Relaxed structures: AlN/Al0.3125Ga0.6875N on Al0.6875Ga0.3125N(0001)

Each layer is strained to the substrate's lattice, and an alloy is one quasirandom cell.

Bulk Al0.3125Ga0.6875N, strained in its (0001) plane (5 Al, 11 Ga and 16 N atoms), relaxed in r2SCAN+rVV10:
32
Lattice="6.254 0 0 -3.127 5.4161 0 0 0 10.2921" pbc="T T T"
N 1.526 0.887 0.679
N 4.728 0.883 0.674
N 0.002 3.607 0.703
N 3.124 3.649 0.691
Al -0.003 1.804 1.292
Ga 3.129 1.801 1.297
Al -1.562 4.514 1.28
Al 1.561 4.517 1.292
N -0.036 1.785 3.179
N 3.16 1.783 3.243
N -1.561 4.516 3.163
N 1.56 4.556 3.184
Al 4.699 0.901 3.844
Ga 0 3.608 3.84
Ga 3.126 3.619 3.841
Ga 1.554 0.902 3.852
N 4.729 0.921 5.743
N 1.529 0.921 5.801
N 0.001 3.572 5.791
N 3.128 3.614 5.781
Al -0.005 1.804 6.414
Ga 3.135 1.8 6.422
Ga -1.559 4.513 6.434
Ga 1.561 4.521 6.423
N -0.003 1.808 8.307
N 3.129 1.804 8.373
N -1.561 4.511 8.377
N 1.56 4.514 8.367
Ga 1.553 0.908 9.016
Ga 4.701 0.905 9.018
Ga 0.002 3.6 9.03
Ga 3.125 3.613 9.03

A superlattice of the two layers (33 Al, 15 Ga and 48 N atoms), relaxed in r2SCAN:
96
Lattice="6.254 0 0 -3.127 5.4161 0 0 0 30.2792" pbc="T T T"
N 4.693 0.901 0.597
N -0.001 3.612 0.649
N 1.56 0.901 0.656
N 3.127 3.615 0.655
Al -0.006 1.803 1.216
Al 3.133 1.802 1.209
Al -1.563 4.513 1.228
Al 1.563 4.52 1.216
N -0.003 1.805 3.111
N 3.13 1.804 3.107
N -1.563 4.513 3.118
N 1.563 4.517 3.111
Al 1.564 0.904 3.696
Al 4.69 0.903 3.702
Al 0.001 3.61 3.699
Al 3.126 3.61 3.696
N 1.563 0.904 5.59
N 4.69 0.903 5.594
N 0.001 3.61 5.592
N 3.126 3.61 5.59
Al 0 1.805 6.178
Al 3.126 1.805 6.178
Al -1.564 4.514 6.176
Al 1.564 4.513 6.178
N 0 1.805 8.071
N 3.127 1.805 8.071
N -1.564 4.513 8.069
N 1.564 4.513 8.071
Al 1.564 0.902 8.657
Al 4.69 0.902 8.656
Al 0 3.611 8.655
Al 3.127 3.61 8.656
N 1.564 0.902 10.55
N 4.69 0.902 10.549
N -0.001 3.611 10.546
N 3.127 3.61 10.549
Al 0 1.806 11.132
Al 3.127 1.805 11.136
Al -1.563 4.512 11.135
Al 1.562 4.512 11.132
N 0.001 1.807 13.024
N 3.127 1.805 13.032
N -1.561 4.511 13.028
N 1.562 4.511 13.024
Al 1.561 0.902 13.611
Al 4.693 0.9 13.607
Al 0.001 3.609 13.62
Al 3.126 3.612 13.613
N 1.53 0.884 15.502
N 4.725 0.881 15.493
N 0.002 3.609 15.522
N 3.125 3.648 15.506
Al -0.003 1.804 16.107
Ga 3.131 1.801 16.121
Al -1.562 4.513 16.102
Al 1.562 4.516 16.111
N -0.035 1.785 18.005
N -1.561 4.515 17.994
N 1.561 4.555 18.014
N 3.161 1.783 18.075
Ga 1.553 0.901 18.67
Al 4.7 0.9 18.665
Ga 0.001 3.606 18.659
Ga 3.126 3.618 18.662
N 1.529 0.921 20.632
N 4.73 0.921 20.573
N 0.001 3.571 20.622
N 3.129 3.614 20.613
Al -0.005 1.803 21.238
Ga 3.136 1.8 21.243
Ga 1.561 4.521 21.246
Ga -1.558 4.513 21.257
N -0.003 1.808 23.141
N 3.129 1.804 23.207
N -1.56 4.512 23.212
N 1.56 4.515 23.202
Ga 1.553 0.909 23.844
Ga 4.7 0.906 23.847
Ga 0.002 3.601 23.857
Ga 3.124 3.613 23.855
N 1.525 0.888 25.812
N 4.728 0.885 25.807
N 0.002 3.607 25.835
N 3.123 3.65 25.818
Al -0.003 1.806 26.419
Ga 3.129 1.804 26.417
Al -1.563 4.514 26.399
Al 1.561 4.517 26.413
N -0.037 1.786 28.318
N -1.564 4.515 28.291
N 1.561 4.556 28.314
N 3.159 1.787 28.374
Ga 1.555 0.9 28.975
Al 4.695 0.9 28.967
Ga -0.001 3.612 28.963
Ga 3.125 3.62 28.971

A superlattice of the two layers (31 Al, 17 Ga and 48 N atoms), relaxed in r2SCAN:
96
Lattice="6.254 0 0 -3.127 5.4161 0 0 0 30.2792" pbc="T T T"
N -0.004 1.805 0.594
N 3.13 1.805 0.65
N -1.563 4.513 0.66
N 1.563 4.516 0.654
Al 1.558 0.908 1.21
Al 4.696 0.907 1.217
Al 0 3.604 1.213
Al 3.127 3.61 1.222
N 1.56 0.906 3.102
N 4.693 0.905 3.106
N 0 3.607 3.104
N 3.126 3.61 3.109
Al 0 1.806 3.695
Al 3.126 1.805 3.689
Al -1.563 4.514 3.686
Al 1.562 4.513 3.689
N 0 1.805 5.583
N 3.126 1.805 5.579
N -1.563 4.514 5.577
N 1.562 4.514 5.579
Al 1.563 0.902 6.165
Al 4.689 0.902 6.165
Al -0.001 3.611 6.165
Al 3.127 3.611 6.162
N 1.563 0.902 8.055
N 4.69 0.902 8.054
N -0.001 3.611 8.055
N 3.127 3.611 8.053
Al -0.001 1.805 8.638
Al 3.126 1.806 8.638
Al -1.565 4.513 8.641
Al 1.563 4.513 8.639
N 0 1.805 10.528
N 3.126 1.806 10.527
N -1.565 4.513 10.532
N 1.563 4.512 10.528
Al 1.563 0.904 11.113
Al 4.69 0.902 11.109
Al 0.001 3.61 11.114
Al 3.125 3.609 11.116
N 1.564 0.905 13.003
N 4.69 0.902 12.995
N 0.002 3.609 13.003
N 3.124 3.609 13.007
Al -0.003 1.803 13.584
Al 3.129 1.802 13.587
Al -1.563 4.514 13.578
Al 1.562 4.517 13.588
N -0.034 1.784 15.472
N 3.161 1.782 15.481
N -1.561 4.514 15.461
N 1.561 4.554 15.481
Ga 1.561 0.905 16.122
Al 4.694 0.904 16.113
Ga 0.001 3.606 16.12
Ga 3.126 3.609 16.11
N 4.727 0.923 18.019
N 1.531 0.922 18.08
N 0.001 3.571 18.075
N 3.129 3.61 18.058
Al -0.005 1.803 18.684
Ga 3.135 1.8 18.694
Ga -1.56 4.513 18.702
Ga 1.562 4.522 18.688
N -0.003 1.806 20.584
N 1.562 4.514 20.642
N 3.13 1.804 20.653
N -1.561 4.512 20.655
Ga 1.553 0.908 21.286
Ga 4.701 0.905 21.289
Ga 0.003 3.601 21.295
Ga 3.125 3.613 21.298
N 1.526 0.887 23.248
N 4.729 0.883 23.243
N 0.003 3.607 23.27
N 3.124 3.649 23.259
Al -0.002 1.806 23.849
Al -1.56 4.514 23.836
Al 1.561 4.517 23.848
Ga 3.13 1.801 23.853
N -0.035 1.787 25.741
N -1.56 4.517 25.725
N 1.56 4.557 25.746
N 3.161 1.784 25.806
Ga 1.554 0.903 26.402
Al 4.7 0.902 26.395
Ga 0.001 3.608 26.392
Ga 3.126 3.62 26.388
N 4.731 0.922 28.299
N 3.128 3.615 28.335
N 1.528 0.922 28.359
N 0.002 3.572 28.353
Al -0.005 1.803 28.968
Ga 3.137 1.801 28.966
Ga -1.56 4.514 28.983
Ga 1.563 4.523 28.974
